Relaxed structures: Fm-3m Cu(110) on P63/mmc LiO(11-20)

9 cells of Cu(110) on 2 of LiO(11-20), with [1-1-4] along [0001]; the film is strained by +0.3% and −0.1% in the plane and +0.2% along its normal. The learned potential PET-MAD placed the film on the substrate, for up to three pairs of terminations. DFT then relaxed up to 6 Å on each side of the interface, with the rest of the substrate held and the rest of the film rigid, and the same atoms of each slab alone.

The interface (Cu90Li88O88), relaxed in r2SCAN+rVV10:
266
Lattice="0 7.5624 0 -10.7403 0 0 0 0 43.2" pbc="T T F"
Li -7.5 1.89 7.341
Li -2.13 1.89 7.341
Li -8.604 5.669 7.342
Li -3.233 5.669 7.342
O -9.163 1.129 7.393
O -3.793 1.129 7.393
O -9.161 2.653 7.387
O -3.791 2.653 7.387
O -6.938 4.911 7.389
O -1.567 4.911 7.389
O -6.941 6.433 7.383
O -1.571 6.433 7.383
Li -5.371 0.001 7.55
Li -0.001 0.001 7.55
Li -10.738 3.781 7.552
Li -5.368 3.781 7.552
O -6.377 1.132 8.828
O -1.006 1.132 8.828
O -6.374 2.649 8.828
O -1.004 2.649 8.828
O -9.728 4.912 8.826
O -4.358 4.912 8.826
O -9.732 6.43 8.827
O -4.362 6.43 8.827
Li -8.059 0.004 8.857
Li -2.689 0.004 8.857
Li -9.923 1.892 8.93
Li -4.553 1.892 8.93
Li -8.053 3.78 8.859
Li -2.683 3.78 8.859
Li -6.184 5.673 8.929
Li -0.813 5.673 8.929
O -8.984 1.125 10.448
O -3.614 1.125 10.448
Li -7.198 1.89 10.429
Li -1.828 1.89 10.429
O -8.982 2.655 10.447
O -3.612 2.655 10.447
O -7.123 4.906 10.446
O -1.753 4.906 10.446
Li -8.912 5.672 10.429
Li -3.542 5.672 10.429
O -7.125 6.437 10.447
O -1.755 6.437 10.447
Li -5.374 0.002 10.492
Li -0.003 0.002 10.492
Li -5.371 3.781 10.492
Li -0.001 3.781 10.492
Li -8.055 0 11.976
Li -2.685 0 11.976
O -6.265 1.121 11.976
O -0.895 1.121 11.976
Li -9.845 1.891 11.976
Li -4.475 1.891 11.976
O -6.265 2.66 11.976
O -0.895 2.66 11.976
Li -8.055 3.781 11.976
Li -2.685 3.781 11.976
O -9.845 4.902 11.976
O -4.475 4.902 11.976
Li -6.265 5.672 11.976
Li -0.895 5.672 11.976
O -9.845 6.441 11.976
O -4.475 6.441 11.976
Li -5.37 0 13.526
Li 0 0 13.526
O -8.95 1.121 13.526
O -3.58 1.121 13.526
Li -7.16 1.891 13.526
Li -1.79 1.891 13.526
O -8.95 2.66 13.526
O -3.58 2.66 13.526
Li -5.37 3.781 13.526
Li 0 3.781 13.526
O -7.16 4.902 13.526
O -1.79 4.902 13.526
Li -8.95 5.672 13.526
Li -3.58 5.672 13.526
O -7.16 6.441 13.526
O -1.79 6.441 13.526
Li -8.055 0 15.077
Li -2.685 0 15.077
O -6.265 1.121 15.077
O -0.895 1.121 15.077
Li -9.845 1.891 15.077
Li -4.475 1.891 15.077
O -6.265 2.66 15.077
O -0.895 2.66 15.077
Li -8.055 3.781 15.077
Li -2.685 3.781 15.077
O -9.845 4.902 15.077
O -4.475 4.902 15.077
Li -6.265 5.672 15.077
Li -0.895 5.672 15.077
O -9.845 6.441 15.077
O -4.475 6.441 15.077
Li -5.37 0 16.627
Li 0 0 16.627
O -8.95 1.121 16.627
O -3.58 1.121 16.627
Li -7.16 1.891 16.627
Li -1.79 1.891 16.627
O -8.95 2.66 16.627
O -3.58 2.66 16.627
Li -5.37 3.781 16.627
Li 0 3.781 16.627
O -7.16 4.902 16.627
O -1.79 4.902 16.627
Li -8.95 5.672 16.627
Li -3.58 5.672 16.627
O -7.16 6.441 16.627
O -1.79 6.441 16.627
Li -8.055 0 18.177
Li -2.685 0 18.177
O -6.265 1.121 18.177
O -0.895 1.121 18.177
Li -9.845 1.891 18.177
Li -4.475 1.891 18.177
O -6.265 2.66 18.177
O -0.895 2.66 18.177
Li -8.055 3.781 18.177
Li -2.685 3.781 18.177
O -9.845 4.902 18.177
O -4.475 4.902 18.177
Li -6.265 5.672 18.177
Li -0.895 5.672 18.177
O -9.845 6.441 18.177
O -4.475 6.441 18.177
O -8.924 1.136 19.712
Li -1.815 1.865 19.747
O -8.928 2.666 19.686
O -3.593 2.654 19.722
Li -10.725 3.775 19.694
Li -5.353 3.809 19.734
O -7.155 4.919 19.697
Li -3.559 5.644 19.678
Li -8.931 5.682 19.715
O -7.193 6.448 19.698
Li -5.391 7.554 19.678
Li -0.004 7.552 19.731
O -3.609 1.129 19.789
Li -7.128 1.913 19.753
O -1.738 4.876 19.795
O -1.762 6.4 19.869
O -4.592 6.44 21.036
O -0.907 1.065 21.238
Li -9.802 1.949 21.198
O -4.472 4.952 21.178
Li -6.285 5.661 21.232
Li -7.973 0.054 21.305
O -0.874 2.59 21.288
O -6.26 2.684 21.322
Li -7.983 3.815 21.3
Li -2.759 3.793 21.266
O -9.712 4.923 21.276
O -9.769 6.44 21.32
Li -2.955 7.322 21.313
O -6.231 1.159 21.358
Li -4.478 2.015 21.362
Li -0.768 5.565 21.389
Li -10.546 0.175 22.535
Li -5.208 7.412 22.57
Li -2.12 1.527 22.682
O -8.917 2.759 22.732
O -3.526 2.864 22.742
Li -10.646 3.638 22.652
O -8.916 1.24 22.772
Li -5.041 4.089 22.768
Li -7.161 1.966 22.924
O -7.094 4.965 22.858
Li -8.838 5.75 22.896
O -7.051 6.508 22.855
O -1.053 5.055 23.179
O -3.446 0.043 23.296
Li -1.927 6.594 23.851
Cu -2.364 3.876 23.952
O -0.532 0.258 24.162
Cu -3.749 1.904 24.46
Cu -8.131 3.978 24.659
Cu -6.972 7.294 24.736
Cu -9.35 0.718 24.756
Cu -0.017 4.882 24.832
Cu -4.344 6.66 24.783
Cu -1.153 1.815 24.992
Cu -5.815 3.109 25.012
Cu -3.967 4.458 25.911
Cu -8.815 6.076 25.942
Cu -7.603 1.868 25.986
Cu -6.309 5.292 25.974
Cu -0.444 7.042 26.027
Cu -5.281 1.009 26.072
Cu -9.93 2.868 26.054
Cu -2.808 0.333 26.176
Cu -1.644 3.705 26.226
Cu -9.38 0.692 27.248
Cu -3.446 2.386 27.217
Cu -8.124 4.055 27.207
Cu -7.039 7.338 27.238
Cu -10.56 4.938 27.299
Cu -2.219 5.779 27.267
Cu -4.598 6.516 27.252
Cu -1.007 1.575 27.391
Cu -5.786 3.19 27.361
Cu -5.21 1.069 28.547
Cu -7.583 1.929 28.537
Cu -3.978 4.463 28.521
Cu -6.385 5.3 28.55
Cu -8.777 6.14 28.537
Cu -0.426 7.001 28.531
Cu -2.822 0.272 28.59
Cu -9.941 2.813 28.558
Cu -1.614 3.653 28.62
Cu -9.374 0.681 29.787
Cu -1.016 1.526 29.836
Cu -3.413 2.364 29.789
Cu -5.779 3.202 29.819
Cu -8.17 4.046 29.786
Cu -10.552 4.897 29.813
Cu -2.208 5.736 29.818
Cu -4.602 6.551 29.794
Cu -6.987 7.402 29.793
Cu -2.805 0.264 31.075
Cu -5.191 1.104 31.075
Cu -7.578 1.945 31.075
Cu -9.965 2.785 31.075
Cu -1.611 3.625 31.075
Cu -3.998 4.465 31.075
Cu -6.385 5.306 31.075
Cu -8.772 6.146 31.075
Cu -0.418 6.986 31.075
Cu -9.368 0.684 32.312
Cu -1.014 1.524 32.312
Cu -3.401 2.364 32.312
Cu -5.788 3.204 32.312
Cu -8.175 4.045 32.312
Cu -10.561 4.885 32.312
Cu -2.208 5.725 32.312
Cu -4.594 6.565 32.312
Cu -6.981 7.406 32.312
Cu -2.802 0.263 33.547
Cu -5.189 1.103 33.547
Cu -7.575 1.943 33.547
Cu -9.962 2.784 33.547
Cu -1.608 3.624 33.547
Cu -3.995 4.464 33.547
Cu -6.382 5.304 33.547
Cu -8.769 6.145 33.547
Cu -0.415 6.985 33.547
Cu -9.367 0.681 34.843
Cu -1.013 1.521 34.843
Cu -3.4 2.361 34.843
Cu -5.787 3.202 34.843
Cu -8.173 4.042 34.843
Cu -10.56 4.882 34.843
Cu -2.206 5.722 34.843
Cu -4.593 6.563 34.843
Cu -6.98 7.403 34.843
Cu -2.804 0.26 35.978
Cu -5.191 1.1 35.978
Cu -7.577 1.94 35.978
Cu -9.964 2.781 35.978
Cu -1.611 3.621 35.978
Cu -3.997 4.461 35.978
Cu -6.384 5.301 35.978
Cu -8.771 6.142 35.978
Cu -0.417 6.982 35.978

The strained slab of Fm-3m Cu(110) alone (Cu90), relaxed in r2SCAN+rVV10:
90
Lattice="0 7.5624 0 -10.7403 0 0 0 0 25.6" pbc="T T F"
Cu -9.364 0.652 7.211
Cu -1.01 1.493 7.211
Cu -3.397 2.333 7.211
Cu -5.783 3.174 7.211
Cu -8.17 4.014 7.211
Cu -10.557 4.853 7.211
Cu -2.204 5.693 7.211
Cu -4.59 6.533 7.211
Cu -6.978 7.373 7.211
Cu -2.8 0.232 8.345
Cu -5.187 1.072 8.345
Cu -7.573 1.913 8.345
Cu -9.96 2.753 8.346
Cu -1.607 3.593 8.347
Cu -3.993 4.433 8.347
Cu -6.38 5.274 8.347
Cu -8.768 6.114 8.347
Cu -0.414 6.954 8.346
Cu -9.363 0.653 9.652
Cu -1.009 1.493 9.652
Cu -3.397 2.332 9.652
Cu -5.783 3.173 9.652
Cu -8.17 4.013 9.652
Cu -10.557 4.853 9.652
Cu -2.203 5.694 9.652
Cu -4.589 6.535 9.652
Cu -6.976 7.375 9.652
Cu -2.8 0.233 10.896
Cu -5.187 1.073 10.896
Cu -7.574 1.913 10.896
Cu -9.961 2.753 10.897
Cu -1.607 3.593 10.897
Cu -3.994 4.434 10.896
Cu -6.38 5.274 10.897
Cu -8.767 6.114 10.897
Cu -0.413 6.955 10.896
Cu -9.364 0.653 12.161
Cu -1.011 1.493 12.161
Cu -3.398 2.333 12.161
Cu -5.784 3.174 12.161
Cu -8.171 4.014 12.161
Cu -10.558 4.854 12.161
Cu -2.204 5.694 12.161
Cu -4.591 6.535 12.161
Cu -6.978 7.375 12.161
Cu -2.801 0.233 13.423
Cu -5.188 1.073 13.423
Cu -7.575 1.913 13.423
Cu -9.961 2.754 13.423
Cu -1.608 3.594 13.423
Cu -3.995 4.434 13.423
Cu -6.381 5.274 13.423
Cu -8.768 6.115 13.423
Cu -0.414 6.955 13.423
Cu -9.364 0.653 14.66
Cu -1.011 1.493 14.66
Cu -3.397 2.333 14.66
Cu -5.784 3.173 14.66
Cu -8.171 4.014 14.66
Cu -10.558 4.854 14.66
Cu -2.204 5.694 14.66
Cu -4.591 6.534 14.66
Cu -6.978 7.375 14.66
Cu -2.798 0.232 15.895
Cu -5.185 1.072 15.895
Cu -7.572 1.912 15.895
Cu -9.958 2.752 15.895
Cu -1.605 3.593 15.895
Cu -3.992 4.433 15.895
Cu -6.378 5.273 15.895
Cu -8.765 6.114 15.895
Cu -0.411 6.954 15.895
Cu -9.363 0.65 17.191
Cu -1.01 1.49 17.191
Cu -3.396 2.33 17.191
Cu -5.783 3.17 17.191
Cu -8.17 4.011 17.191
Cu -10.556 4.851 17.191
Cu -2.203 5.691 17.191
Cu -4.59 6.532 17.191
Cu -6.976 7.372 17.191
Cu -2.8 0.229 18.326
Cu -5.187 1.069 18.326
Cu -7.574 1.909 18.326
Cu -9.96 2.749 18.326
Cu -1.607 3.59 18.326
Cu -3.994 4.43 18.326
Cu -6.38 5.27 18.326
Cu -8.767 6.11 18.326
Cu -0.413 6.951 18.326
